Relaxed crystal structures

Bi5Ir2O12 (C2/m), relaxed in PBEsol:
{"group": "C2/m", "cell": {"a": 12.642, "b": 6.149, "c": 7.323, "beta": 106.7}, "sites": [["Bi", "2a", 0, 0, 0], ["Bi", "4i", 0.3021, 0, 0.1421], ["Bi", "4i", 0.3031, 0, 0.6633], ["Ir", "4h", 0, 0.248, 0.5], ["O", "4i", 0.0014, 0, 0.3304], ["O", "4i", 0.4974, 0, 0.6743], ["O", "8j", 0.1527, 0.2467, 0.0811], ["O", "8j", 0.1617, 0.2652, 0.583]]}

Gd3BiO3 (C2/m), relaxed in r2SCAN:
{"group": "C2/m", "cell": {"a": 13.318, "b": 3.954, "c": 11.894, "beta": 118.65}, "sites": [["Gd", "4i", 0.1212, 0, 0.4404], ["Gd", "4i", 0.1292, 0, 0.9024], ["Gd", "4i", 0.3472, 0, 0.7953], ["Bi", "4i", 0.3797, 0, 0.3194], ["O", "4i", 0.0625, 0, 0.1957], ["O", "4i", 0.3105, 0, 0.5912], ["O", "4i", 0.3391, 0, 0.9874]]}
